Relaxed structures: Pbam PbZrO3(001) on I-4 ZnGa2Te4(001)

1 cell of PbZrO3(001) on 2 of ZnGa2Te4(001), with [100] along [100]; the film is strained by +1.7% and +1.3% in the plane and −0.8% along its normal. The learned potential PET-MAD placed the film on the substrate, for up to three pairs of terminations. DFT then relaxed up to 6 Å on each side of the interface, with the rest of the substrate held and the rest of the film rigid, and the same atoms of each slab alone.

The interface (16 Ga, 72 O, 24 Pb, 32 Te, 8 Zn and 24 Zr atoms), relaxed in r2SCAN+rVV10:
176
Lattice="5.9775 0 0 0 11.9549 0 0 0 61.44" pbc="T T F"
Ga 2.895 11.887 6.693
Te 1.328 1.666 8.469
Te 4.006 4.975 8.535
Te 1.985 6.967 8.532
Te 4.63 10.312 8.46
Ga 5.97 0.007 10.005
Zn 2.878 2.99 10.107
Ga 0.003 5.982 10.125
Zn 3.096 8.971 10.099
Te 4.394 1.435 11.613
Te 1.575 10.527 11.607
Te 1.542 4.595 11.736
Te 4.434 7.367 11.728
Ga 0 2.989 13.074
Ga 0 8.966 13.074
Te 1.596 1.409 14.452
Te 4.381 4.569 14.452
Te 1.596 7.386 14.452
Te 4.381 10.546 14.452
Zn 0 0 16.03
Ga 2.989 2.989 16.03
Zn 0 5.978 16.03
Ga 2.989 8.966 16.03
Te 4.569 1.596 17.607
Te 1.409 4.381 17.607
Te 4.569 7.574 17.607
Te 1.409 10.359 17.607
Ga 2.989 0 18.985
Ga 2.989 5.978 18.985
Te 1.393 1.58 20.364
Te 4.585 4.397 20.364
Te 1.393 7.558 20.364
Te 4.585 10.375 20.364
Ga 0 0 21.941
Zn 2.989 2.989 21.941
Ga 0 5.978 21.941
Zn 2.989 8.966 21.941
Te 4.397 1.393 23.518
Te 1.58 4.585 23.518
Te 4.397 7.37 23.518
Te 1.58 10.562 23.518
Ga 0 2.989 24.896
Ga 0 8.966 24.896
Te 1.599 1.374 26.233
Te 4.32 4.574 26.228
Te 1.659 7.38 26.227
Te 4.382 10.582 26.233
Zn 0.002 5.977 27.705
Ga 3.062 2.864 27.824
Ga 2.919 9.09 27.822
Zn 0.003 -0.001 27.89
Te 1.29 4.257 29.326
Te 4.691 7.697 29.324
Te 4.612 1.608 29.409
Te 1.367 10.34 29.408
Ga 2.991 5.978 30.17
O 3 5.973 31.962
O 0.013 5.968 32.338
O 0.003 11.939 32.393
Zr 4.436 1.416 32.509
Zr 1.564 10.537 32.507
O 3.005 11.947 32.516
Zr 1.385 4.471 32.598
Zr 4.622 7.462 32.595
O 3.067 3.029 32.744
O 2.943 8.92 32.748
O 0.084 2.95 32.771
O 5.923 8.985 32.763
Pb 4.74 10.435 34.316
Pb 1.245 1.52 34.366
O 4.704 1.238 34.498
Pb 4.247 4.265 34.48
O 1.767 4.854 34.48
O 4.235 7.083 34.478
Pb 1.757 7.685 34.467
O 1.3 10.699 34.495
O 0.154 2.897 36.257
O 3.148 3.093 36.264
O 2.851 8.848 36.266
O 5.851 9.04 36.269
Zr 4.415 1.471 36.547
Zr 1.419 4.49 36.546
Zr 4.579 7.461 36.542
Zr 1.577 10.465 36.542
O 0.003 5.965 36.724
O 2.996 11.95 36.721
O 2.994 5.973 36.895
O 0.012 11.949 36.894
Pb 1.167 1.454 38.556
O 4.667 1.85 38.556
O 1.676 4.115 38.556
Pb 4.154 4.511 38.558
Pb 1.844 7.439 38.555
O 4.318 7.823 38.556
O 1.332 10.096 38.556
Pb 4.832 10.483 38.555
O 2.995 5.974 40.219
O 0.009 11.947 40.218
O 0.003 5.966 40.412
O 2.997 11.951 40.415
Zr 4.416 1.474 40.586
Zr 1.425 4.491 40.585
Zr 4.57 7.452 40.586
Zr 1.582 10.468 40.585
O 0.179 2.868 40.839
O 3.168 3.097 40.839
O 2.832 8.848 40.837
O 5.82 9.072 40.838
O 4.795 1.156 42.62
Pb 1.21 1.574 42.621
Pb 4.198 4.393 42.618
O 1.806 4.808 42.619
O 4.19 7.136 42.619
Pb 1.798 7.549 42.619
Pb 4.79 10.371 42.62
O 1.202 10.784 42.62
O 0.18 2.867 44.401
O 3.168 3.097 44.399
O 2.828 8.844 44.402
O 5.816 9.075 44.404
Zr 4.415 1.475 44.654
Zr 1.427 4.491 44.654
Zr 4.569 7.45 44.654
Zr 1.582 10.469 44.654
O 0.005 5.967 44.824
O 2.999 11.95 44.827
O 2.994 5.973 45.022
O 0.012 11.949 45.021
Pb 1.167 1.454 46.683
O 4.667 1.85 46.683
O 1.676 4.115 46.683
Pb 4.154 4.511 46.685
Pb 1.844 7.439 46.682
O 4.318 7.823 46.683
O 1.332 10.096 46.683
Pb 4.832 10.483 46.682
O 2.995 5.974 48.346
O 0.009 11.947 48.345
O 0.003 5.966 48.539
O 2.997 11.951 48.542
Zr 4.416 1.474 48.712
Zr 1.425 4.491 48.712
Zr 4.57 7.452 48.713
Zr 1.582 10.468 48.712
O 0.179 2.868 48.966
O 3.168 3.097 48.966
O 2.832 8.848 48.964
O 5.82 9.072 48.965
Pb 1.192 1.589 50.735
Pb 4.177 4.38 50.733
Pb 1.815 7.572 50.738
Pb 4.808 10.355 50.739
O 4.811 1.232 50.755
O 1.819 4.729 50.755
O 4.176 7.209 50.754
O 1.191 10.707 50.755
O 0.376 2.757 52.623
O 3.365 3.204 52.621
O 2.641 8.745 52.617
O 5.633 9.169 52.615
Zr 4.444 1.407 52.827
Zr 1.455 4.558 52.826
Zr 4.54 7.384 52.827
Zr 1.551 10.536 52.827
O 2.989 0.002 52.968
O 0.001 5.962 52.965
O 2.991 5.975 53.109
O 0.002 11.94 53.109
Pb 1.042 1.76 54.756
O 4.75 1.995 54.775
O 1.762 3.969 54.774
Pb 4.031 4.205 54.755
Pb 1.971 7.735 54.758
O 4.235 7.976 54.775
O 1.244 9.944 54.775
Pb 4.958 10.183 54.761

The strained slab of Pbam PbZrO3(001) alone (72 O, 24 Pb and 24 Zr atoms), relaxed in r2SCAN+rVV10:
120
Lattice="5.9775 0 0 0 11.9549 0 0 0 35.84" pbc="T T F"
O 3.003 5.966 6.63
O 0.013 11.943 6.633
O 0.016 5.971 6.737
O 3.005 11.948 6.737
Zr 4.499 1.355 7.008
Zr 1.504 4.61 7.006
Zr 4.495 7.326 7.006
Zr 1.514 10.592 7.004
O 0.086 2.964 7.178
O 3.073 2.994 7.186
O 2.936 8.944 7.179
O 5.925 8.97 7.185
Pb 1.361 1.718 8.788
Pb 4.336 4.25 8.795
Pb 1.65 7.696 8.777
Pb 4.651 10.228 8.778
O 4.671 1.15 8.922
O 1.682 4.809 8.922
O 4.324 7.124 8.921
O 1.34 10.788 8.921
O 0.146 2.899 10.656
O 3.135 3.062 10.654
O 2.87 8.876 10.659
O 5.859 9.04 10.656
Zr 4.426 1.463 10.98
Zr 1.431 4.502 10.981
Zr 4.566 7.443 10.977
Zr 1.582 10.477 10.978
O 0.008 5.967 11.199
O 3.004 11.947 11.2
O 2.998 5.971 11.331
O 0.016 11.947 11.331
Pb 1.17 1.452 12.993
O 4.671 1.848 12.993
O 1.68 4.113 12.993
Pb 4.158 4.509 12.994
Pb 1.847 7.437 12.992
O 4.322 7.821 12.993
O 1.336 10.094 12.992
Pb 4.836 10.481 12.991
O 2.998 5.972 14.655
O 0.013 11.945 14.654
O 0.007 5.964 14.849
O 3.001 11.949 14.851
Zr 4.42 1.472 15.022
Zr 1.429 4.489 15.021
Zr 4.574 7.45 15.022
Zr 1.585 10.466 15.022
O 0.182 2.866 15.276
O 3.172 3.095 15.276
O 2.835 8.846 15.273
O 5.824 9.07 15.274
O 4.799 1.154 17.056
Pb 1.214 1.572 17.057
Pb 4.202 4.391 17.054
O 1.809 4.806 17.056
O 4.194 7.134 17.056
Pb 1.802 7.547 17.055
Pb 4.794 10.369 17.056
O 1.206 10.781 17.057
O 0.184 2.865 18.837
O 3.171 3.095 18.835
O 2.832 8.842 18.839
O 5.82 9.073 18.84
Zr 4.419 1.473 19.091
Zr 1.431 4.489 19.09
Zr 4.573 7.448 19.09
Zr 1.586 10.467 19.09
O 0.009 5.965 19.26
O 3.003 11.948 19.264
O 2.998 5.971 19.458
O 0.016 11.947 19.458
Pb 1.17 1.452 21.12
O 4.671 1.848 21.12
O 1.68 4.113 21.12
Pb 4.158 4.509 21.121
Pb 1.847 7.437 21.119
O 4.322 7.821 21.12
O 1.336 10.094 21.119
Pb 4.836 10.481 21.118
O 2.998 5.972 22.782
O 0.013 11.945 22.781
O 0.007 5.964 22.976
O 3.001 11.949 22.978
Zr 4.42 1.472 23.149
Zr 1.429 4.489 23.148
Zr 4.574 7.45 23.149
Zr 1.585 10.466 23.149
O 0.182 2.866 23.403
O 3.172 3.095 23.403
O 2.835 8.846 23.4
O 5.824 9.07 23.401
O 4.814 1.23 25.192
Pb 1.196 1.587 25.171
Pb 4.181 4.378 25.17
O 1.823 4.726 25.191
O 4.179 7.207 25.191
Pb 1.819 7.569 25.174
Pb 4.812 10.353 25.175
O 1.194 10.705 25.191
O 0.379 2.755 27.059
O 3.369 3.202 27.057
O 2.645 8.743 27.053
O 5.636 9.167 27.051
Zr 4.447 1.405 27.263
Zr 1.458 4.556 27.262
Zr 4.544 7.382 27.263
Zr 1.554 10.534 27.264
O 2.993 0 27.404
O 0.005 5.96 27.401
O 2.995 5.973 27.545
O 0.005 11.938 27.545
Pb 1.046 1.758 29.192
O 4.753 1.993 29.211
O 1.766 3.967 29.211
Pb 4.034 4.203 29.191
Pb 1.974 7.733 29.194
O 4.239 7.974 29.211
O 1.248 9.942 29.212
Pb 4.962 10.181 29.197

The interface (16 Ga, 72 O, 24 Pb, 32 Te, 8 Zn and 24 Zr atoms), relaxed in r2SCAN+rVV10:
176
Lattice="5.9775 0 0 0 11.9549 0 0 0 61.44" pbc="T T F"
Ga 2.895 11.887 6.659
Te 1.328 1.666 8.435
Te 4.63 10.312 8.426
Te 4.006 4.975 8.501
Te 1.985 6.967 8.498
Ga 5.97 0.007 9.971
Zn 2.878 2.99 10.072
Ga 0.003 5.982 10.091
Zn 3.096 8.971 10.065
Te 4.394 1.435 11.579
Te 1.575 10.527 11.572
Te 1.542 4.595 11.701
Te 4.434 7.367 11.694
Ga 0 2.989 13.04
Ga 0 8.966 13.04
Te 1.596 1.409 14.418
Te 4.381 4.569 14.418
Te 1.596 7.386 14.418
Te 4.381 10.546 14.418
Zn 0 0 15.995
Ga 2.989 2.989 15.995
Zn 0 5.978 15.995
Ga 2.989 8.966 15.995
Te 4.569 1.596 17.573
Te 1.409 4.381 17.573
Te 4.569 7.574 17.573
Te 1.409 10.359 17.573
Ga 2.989 0 18.951
Ga 2.989 5.978 18.951
Te 1.393 1.58 20.329
Te 4.585 4.397 20.329
Te 1.393 7.558 20.329
Te 4.585 10.375 20.329
Ga 0 0 21.907
Zn 2.989 2.989 21.907
Ga 0 5.978 21.907
Zn 2.989 8.966 21.907
Te 4.397 1.393 23.484
Te 1.58 4.585 23.484
Te 4.397 7.37 23.484
Te 1.58 10.562 23.484
Ga 0 2.989 24.862
Ga 0 8.966 24.862
Te 1.602 1.379 26.2
Te 4.325 4.578 26.196
Te 1.661 7.383 26.194
Te 4.384 10.582 26.202
Zn 0.009 5.978 27.674
Ga 3.06 2.874 27.79
Ga 2.92 9.092 27.792
Zn 0.008 0.007 27.854
Te 1.293 4.26 29.298
Te 4.686 7.692 29.29
Te 4.582 1.583 29.372
Te 1.353 10.331 29.378
Ga 2.997 5.973 30.156
O 2.999 5.973 31.948
O 0.007 6.01 32.268
O 5.948 11.894 32.38
O 2.934 0.127 32.459
Zr 4.602 1.425 32.48
Zr 1.654 10.541 32.461
Zr 1.35 4.524 32.576
Zr 4.605 7.515 32.564
O 2.994 8.965 32.64
O 0.051 2.979 32.71
O 3.009 3.05 32.78
O 0.02 8.973 32.794
Pb 1.792 1.535 34.23
Pb 4.234 4.303 34.446
O 4.345 7.116 34.443
Pb 4.868 10.469 34.373
O 4.453 1.266 34.466
O 1.7 4.934 34.459
Pb 1.585 7.743 34.468
O 1.412 10.713 34.458
O 3.035 3.038 36.117
O 0.011 8.971 36.097
O 0.021 3.042 36.336
O 2.96 8.931 36.3
Zr 4.59 1.54 36.508
Zr 1.469 4.497 36.514
Zr 4.492 7.489 36.506
Zr 1.6 10.49 36.519
O 2.89 0.104 36.769
O 3.166 5.91 36.813
O 0.175 6.1 36.758
O 5.865 11.873 36.751
Pb 1.822 1.435 38.531
O 4.211 1.848 38.531
O 1.827 4.176 38.531
Pb 4.22 4.593 38.532
Pb 1.23 7.412 38.529
O 4.815 7.828 38.53
O 1.222 10.156 38.53
Pb 4.808 10.569 38.53
O 2.848 0.14 40.315
O 3.19 5.886 40.312
O 0.2 6.117 40.31
O 5.837 11.864 40.313
Zr 4.591 1.534 40.564
Zr 1.447 4.495 40.565
Zr 4.437 7.511 40.565
Zr 1.601 10.47 40.565
O 0.031 3.014 40.738
O 3.014 8.987 40.735
O 3.021 3.014 40.932
O 0.026 8.993 40.932
O 4.341 1.161 42.594
Pb 1.864 1.548 42.593
Pb 4.176 4.474 42.594
O 1.699 4.869 42.594
O 4.686 7.134 42.594
Pb 1.186 7.53 42.596
Pb 4.853 10.458 42.593
O 1.35 10.842 42.594
O 3.018 3.012 44.255
O 0.026 8.993 44.257
O 0.029 3.016 44.453
O 3.013 8.985 44.45
Zr 4.591 1.533 44.623
Zr 1.448 4.494 44.623
Zr 4.435 7.51 44.623
Zr 1.602 10.472 44.623
O 2.852 0.136 44.876
O 3.188 5.887 44.877
O 0.2 6.117 44.877
O 5.841 11.867 44.875
Pb 1.822 1.435 46.658
O 4.211 1.848 46.658
O 1.827 4.176 46.658
Pb 4.22 4.593 46.658
Pb 1.23 7.412 46.656
O 4.815 7.828 46.657
O 1.222 10.156 46.657
Pb 4.808 10.569 46.657
O 2.848 0.14 48.442
O 3.19 5.886 48.439
O 0.2 6.117 48.437
O 5.837 11.864 48.44
Zr 4.591 1.534 48.691
Zr 1.447 4.495 48.692
Zr 4.437 7.511 48.692
Zr 1.601 10.47 48.692
O 0.031 3.014 48.865
O 3.014 8.987 48.862
O 3.021 3.014 49.059
O 0.026 8.993 49.059
O 4.355 1.162 50.726
Pb 1.883 1.559 50.701
Pb 4.152 4.474 50.715
O 1.69 4.868 50.726
O 4.675 7.132 50.725
Pb 1.161 7.537 50.714
Pb 4.872 10.457 50.703
O 1.363 10.838 50.726
O 3.007 3.001 52.26
O 0.014 8.998 52.261
O 0.026 3.02 52.713
O 3.003 8.974 52.715
Zr 4.569 1.512 52.776
Zr 1.467 4.517 52.776
Zr 4.453 7.489 52.775
Zr 1.578 10.494 52.777
O 2.743 0.225 53.042
O 3.318 5.776 53.034
O 0.328 6.224 53.035
O 5.729 11.774 53.038
O 4.08 2.056 54.717
O 1.952 3.984 54.719
O 4.942 8.02 54.718
O 1.088 9.95 54.716
Pb 1.887 1.66 54.791
Pb 4.145 4.375 54.811
Pb 1.161 7.632 54.803
Pb 4.872 10.344 54.791

The strained slab of Pbam PbZrO3(001) alone (72 O, 24 Pb and 24 Zr atoms), relaxed in r2SCAN+rVV10:
120
Lattice="5.9775 0 0 0 11.9549 0 0 0 35.84" pbc="T T F"
O 0.059 6.024 6.598
O 3.046 5.974 6.593
O 3.021 0.098 6.807
O 0.03 11.895 6.804
Zr 4.615 1.573 6.947
O 0.207 2.928 6.857
Zr 1.502 4.677 6.936
Zr 4.488 7.319 6.935
O 3.193 9.068 6.857
Zr 1.624 10.431 6.945
O 3.08 3.011 7.068
O 0.094 8.981 7.076
Pb 1.661 1.558 8.328
Pb 4.642 10.448 8.322
O 4.603 1.381 8.865
O 1.622 4.8 8.877
O 4.609 7.195 8.877
O 1.617 10.612 8.866
Pb 4.219 4.378 9.1
Pb 1.226 7.635 9.074
O 3.003 3.012 10.585
O 0.017 8.981 10.584
O 5.886 3.111 10.833
O 2.901 8.888 10.836
Zr 4.539 1.484 10.942
Zr 1.432 4.431 10.95
Zr 4.423 7.57 10.948
Zr 1.55 10.513 10.942
O 3.268 5.83 11.106
O 0.273 6.16 11.113
O 2.923 0.077 11.23
O 5.911 11.92 11.229
Pb 1.822 1.432 12.967
O 4.211 1.845 12.967
O 1.827 4.173 12.967
Pb 4.22 4.59 12.968
Pb 1.23 7.409 12.964
O 4.815 7.825 12.966
O 1.222 10.152 12.966
Pb 4.808 10.566 12.966
O 3.19 5.883 14.748
O 0.199 6.113 14.746
O 5.837 11.86 14.749
O 2.848 0.137 14.751
Zr 4.591 1.531 15
Zr 1.447 4.491 15.001
Zr 4.437 7.507 15.001
Zr 1.601 10.467 15.001
O 0.031 3.011 15.174
O 3.014 8.983 15.171
O 3.021 3.011 15.368
O 0.026 8.99 15.368
O 4.341 1.157 17.03
Pb 1.864 1.545 17.029
Pb 4.176 4.47 17.03
O 1.699 4.866 17.03
O 4.686 7.131 17.03
Pb 1.186 7.527 17.032
Pb 4.853 10.455 17.029
O 1.35 10.839 17.03
O 3.018 3.009 18.692
O 0.026 8.99 18.693
O 0.029 3.013 18.889
O 3.013 8.982 18.886
Zr 4.591 1.53 19.059
Zr 1.448 4.491 19.059
Zr 4.435 7.507 19.058
Zr 1.601 10.469 19.06
O 2.852 0.133 19.312
O 3.188 5.884 19.313
O 0.2 6.113 19.313
O 5.841 11.864 19.311
Pb 1.822 1.432 21.094
O 4.211 1.845 21.094
O 1.827 4.173 21.094
Pb 4.22 4.59 21.095
Pb 1.23 7.409 21.091
O 4.815 7.825 21.093
O 1.222 10.152 21.093
Pb 4.808 10.566 21.093
O 2.848 0.137 22.878
O 3.19 5.883 22.875
O 0.199 6.113 22.873
O 5.837 11.86 22.876
Zr 4.591 1.531 23.127
Zr 1.447 4.491 23.128
Zr 4.437 7.507 23.128
Zr 1.601 10.467 23.128
O 0.031 3.011 23.301
O 3.014 8.983 23.298
O 3.021 3.011 23.495
O 0.026 8.99 23.495
Pb 1.883 1.556 25.137
Pb 4.872 10.454 25.139
O 4.355 1.159 25.162
Pb 4.152 4.471 25.151
O 1.69 4.864 25.162
O 4.675 7.129 25.162
Pb 1.161 7.534 25.15
O 1.363 10.835 25.163
O 3.007 2.998 26.696
O 0.014 8.995 26.697
O 0.026 3.016 27.149
Zr 4.569 1.509 27.212
Zr 1.467 4.513 27.212
Zr 4.453 7.486 27.211
O 3.003 8.971 27.151
Zr 1.578 10.491 27.213
O 2.743 0.222 27.479
O 3.317 5.773 27.47
O 0.328 6.221 27.471
O 5.729 11.771 27.474
Pb 1.887 1.657 29.227
O 4.08 2.053 29.153
O 1.952 3.981 29.155
Pb 4.145 4.372 29.247
Pb 1.161 7.628 29.239
O 4.942 8.016 29.154
O 1.088 9.946 29.152
Pb 4.872 10.34 29.227

The interface (16 Ga, 72 O, 24 Pb, 32 Te, 8 Zn and 24 Zr atoms), relaxed in r2SCAN+rVV10:
176
Lattice="5.9775 0 0 0 11.9549 0 0 0 61.44" pbc="T T F"
Ga 2.895 11.887 6.594
Te 1.328 1.666 8.369
Te 4.006 4.975 8.435
Te 1.985 6.967 8.432
Te 4.63 10.312 8.36
Ga 5.97 0.007 9.905
Zn 2.878 2.99 10.007
Ga 0.003 5.982 10.025
Zn 3.096 8.971 9.999
Te 4.394 1.435 11.514
Te 1.575 10.527 11.507
Te 1.542 4.595 11.636
Te 4.434 7.367 11.629
Ga 0 2.989 12.974
Ga 0 8.966 12.974
Te 1.596 1.409 14.353
Te 4.381 4.569 14.353
Te 1.596 7.386 14.353
Te 4.381 10.546 14.353
Zn 0 0 15.93
Ga 2.989 2.989 15.93
Zn 0 5.978 15.93
Ga 2.989 8.966 15.93
Te 4.569 1.596 17.507
Te 1.409 4.381 17.507
Te 4.569 7.574 17.507
Te 1.409 10.359 17.507
Ga 2.989 0 18.886
Ga 2.989 5.978 18.886
Te 1.393 1.58 20.264
Te 4.585 4.397 20.264
Te 1.393 7.558 20.264
Te 4.585 10.375 20.264
Ga 0 0 21.841
Zn 2.989 2.989 21.841
Ga 0 5.978 21.841
Zn 2.989 8.966 21.841
Te 4.397 1.393 23.418
Te 1.58 4.585 23.418
Te 4.397 7.37 23.418
Te 1.58 10.562 23.418
Ga 0 2.989 24.797
Ga 0 8.966 24.797
Te 1.598 1.387 26.135
Te 4.349 4.612 26.121
Te 1.631 7.371 26.163
Te 4.412 10.545 26.192
Ga 3.032 2.933 27.677
Zn 5.974 5.967 27.681
Ga 2.933 9.028 27.756
Zn 0.06 11.902 27.807
Te 4.66 1.712 29.229
Te 1.345 4.296 29.331
Te 4.676 7.639 29.33
Te 1.617 10.489 29.385
Ga 2.972 6.008 30.349
Pb 3.416 2.564 32.07
O 2.675 6.262 32.114
Pb 5.501 11.823 32.113
Pb 2.562 8.987 32.247
O 3.306 0.32 32.418
O 0.414 8.458 32.354
O 5.588 2.121 32.471
Pb 0.228 6.088 32.607
O 4.42 4.259 34.013
O 1.428 4.355 33.991
O 1.776 10.094 34.145
O 4.749 10.552 34.082
Zr 0.092 2.837 34.31
Zr 3.07 5.747 34.275
O 4.431 7.349 34.272
Zr 5.863 8.868 34.271
Zr 2.911 11.853 34.375
O 1.344 7.095 34.506
O 1.43 1.262 34.608
O 4.418 1.359 34.891
O 2.885 5.53 36.302
Pb 2.644 8.865 36.329
O 0.237 9.065 36.322
Pb 5.681 11.876 36.32
Pb 3.365 2.808 36.404
O 5.825 3.212 36.367
Pb 0.377 5.879 36.398
O 3.172 11.32 36.389
O 4.517 1.329 38.012
O 1.531 7.303 38.011
O 1.526 1.321 38.206
O 4.519 7.307 38.208
Zr 0.115 2.808 38.379
Zr 3.104 5.824 38.379
Zr 5.938 8.785 38.379
Zr 2.948 11.801 38.378
O 4.354 4.203 38.63
O 1.365 4.427 38.631
O 1.701 10.178 38.633
O 4.69 10.407 38.632
O 3.328 0.164 40.413
O 5.713 2.491 40.412
Pb 3.321 2.905 40.412
Pb 0.335 5.726 40.413
O 2.724 6.139 40.414
O 0.34 8.467 40.413
Pb 2.732 8.884 40.414
Pb 5.72 11.703 40.411
O 4.35 4.199 42.196
O 1.361 4.431 42.197
O 1.703 10.177 42.194
O 4.69 10.407 42.192
Zr 0.114 2.806 42.447
Zr 3.104 5.825 42.447
Zr 5.938 8.785 42.447
Zr 2.95 11.801 42.447
O 1.527 1.322 42.617
O 4.521 7.305 42.62
O 4.516 1.329 42.815
O 1.534 7.304 42.814
Pb 3.366 2.794 44.475
O 5.841 3.178 44.477
O 2.854 5.451 44.476
Pb 0.377 5.838 44.475
Pb 2.689 8.764 44.477
O 0.212 9.16 44.477
O 3.199 11.425 44.477
Pb 5.676 11.821 44.478
O 4.517 1.329 46.139
O 1.531 7.303 46.138
O 1.526 1.321 46.332
O 4.519 7.307 46.335
Zr 0.115 2.808 46.506
Zr 3.104 5.824 46.506
Zr 5.938 8.785 46.506
Zr 2.948 11.801 46.505
O 4.354 4.203 46.757
O 1.365 4.427 46.758
O 1.701 10.178 46.76
O 4.69 10.407 46.759
O 3.328 0.164 48.54
O 5.713 2.491 48.539
Pb 3.321 2.905 48.539
Pb 0.335 5.726 48.54
O 2.724 6.139 48.541
O 0.34 8.467 48.54
Pb 2.732 8.884 48.541
Pb 5.72 11.703 48.538
O 4.35 4.199 50.323
O 1.361 4.431 50.324
O 1.703 10.177 50.321
O 4.69 10.407 50.319
Zr 0.105 2.818 50.565
Zr 3.097 5.816 50.565
Zr 5.945 8.8 50.564
Zr 2.955 11.794 50.565
O 1.53 1.326 50.702
O 4.528 7.301 50.703
O 4.517 1.329 51.029
O 1.535 7.302 51.028
O 0.043 3.104 52.631
O 3.034 5.519 52.63
O 0.032 9.072 52.632
O 3.017 11.501 52.63
Pb 5.765 0.019 52.791
Pb 3.281 2.646 52.773
Pb 0.289 6 52.761
Pb 2.771 8.626 52.793
O 4.514 1.327 54.29
O 1.532 7.298 54.29
O 1.521 1.317 54.565
Zr 0.165 2.951 54.557
Zr 3.152 5.684 54.554
O 4.515 7.306 54.571
Zr 5.881 8.919 54.557
Zr 2.894 11.667 54.553
O 4.512 4.229 54.838
O 1.526 4.396 54.843
O 1.544 10.2 54.829
O 4.531 10.381 54.83

The strained slab of Pbam PbZrO3(001) alone (72 O, 24 Pb and 24 Zr atoms), relaxed in r2SCAN+rVV10:
120
Lattice="5.9775 0 0 0 11.9549 0 0 0 35.84" pbc="T T F"
O 3.474 0.347 6.729
O 5.588 2.297 6.729
Pb 3.383 2.662 6.677
Pb 0.395 5.963 6.678
O 2.6 6.33 6.73
O 0.485 8.278 6.729
Pb 2.69 8.644 6.67
Pb 5.681 11.938 6.674
O 4.231 4.088 8.421
O 1.244 4.535 8.42
O 1.851 10.059 8.423
O 4.839 10.519 8.423
O 1.538 1.318 8.699
Zr 0.1 2.828 8.661
Zr 3.09 5.798 8.661
O 4.532 7.303 8.702
Zr 5.975 8.806 8.662
Zr 2.985 11.775 8.662
O 4.527 1.326 9.149
O 1.54 7.298 9.149
Pb 3.404 2.79 10.736
O 5.852 3.173 10.712
O 2.866 5.452 10.713
Pb 0.415 5.839 10.737
Pb 2.672 8.766 10.734
O 0.224 9.153 10.713
O 3.211 11.426 10.713
Pb 5.66 11.817 10.736
O 4.529 1.327 12.38
O 1.543 7.3 12.379
O 1.538 1.319 12.573
O 4.531 7.305 12.576
Zr 0.127 2.805 12.747
Zr 3.116 5.821 12.746
Zr 5.95 8.782 12.747
Zr 2.96 11.799 12.746
O 4.366 4.201 12.998
O 1.377 4.425 12.999
O 1.713 10.176 13
O 4.702 10.405 13
O 3.34 0.161 14.78
O 5.724 2.489 14.78
Pb 3.333 2.902 14.78
Pb 0.347 5.724 14.781
O 2.736 6.137 14.781
O 0.352 8.464 14.781
Pb 2.744 8.882 14.782
Pb 5.732 11.701 14.779
O 4.362 4.197 16.564
O 1.373 4.428 16.565
O 1.715 10.175 16.562
O 4.702 10.405 16.56
Zr 0.126 2.804 16.815
Zr 3.116 5.822 16.815
Zr 5.95 8.783 16.815
Zr 2.962 11.799 16.815
O 1.539 1.32 16.985
O 4.533 7.303 16.988
O 4.529 1.327 17.183
O 1.546 7.302 17.182
Pb 3.378 2.792 18.843
O 5.853 3.176 18.844
O 2.866 5.449 18.844
Pb 0.389 5.836 18.843
Pb 2.701 8.762 18.844
O 0.224 9.158 18.844
O 3.211 11.423 18.844
Pb 5.689 11.819 18.846
O 4.529 1.327 20.507
O 1.543 7.3 20.506
O 1.538 1.319 20.7
O 4.531 7.305 20.703
Zr 0.127 2.805 20.874
Zr 3.116 5.821 20.873
Zr 5.95 8.782 20.874
Zr 2.96 11.799 20.873
O 4.366 4.201 21.125
O 1.377 4.425 21.126
O 1.713 10.176 21.127
O 4.702 10.405 21.127
O 3.34 0.161 22.907
O 5.724 2.489 22.907
Pb 3.333 2.902 22.907
Pb 0.347 5.724 22.908
O 2.736 6.137 22.909
O 0.352 8.464 22.908
Pb 2.744 8.882 22.909
Pb 5.732 11.701 22.906
O 4.362 4.197 24.691
O 1.373 4.428 24.692
O 1.715 10.175 24.689
O 4.702 10.405 24.687
Zr 0.117 2.816 24.933
Zr 3.109 5.814 24.933
Zr 5.957 8.798 24.932
Zr 2.967 11.791 24.933
O 1.542 1.324 25.07
O 4.54 7.298 25.071
O 4.529 1.327 25.397
O 1.547 7.299 25.396
O 0.055 3.101 26.999
O 3.046 5.516 26.998
O 0.044 9.07 27
O 3.029 11.499 26.997
Pb 3.292 2.644 27.141
Pb 0.301 5.998 27.128
Pb 5.777 0.017 27.159
Pb 2.783 8.624 27.161
O 4.526 1.325 28.658
O 1.544 7.296 28.658
O 1.533 1.315 28.932
Zr 0.177 2.949 28.924
Zr 3.164 5.682 28.922
O 4.527 7.304 28.939
Zr 5.893 8.917 28.925
Zr 2.906 11.665 28.921
O 4.524 4.226 29.206
O 1.538 4.393 29.211
O 1.556 10.197 29.197
O 4.543 10.379 29.198
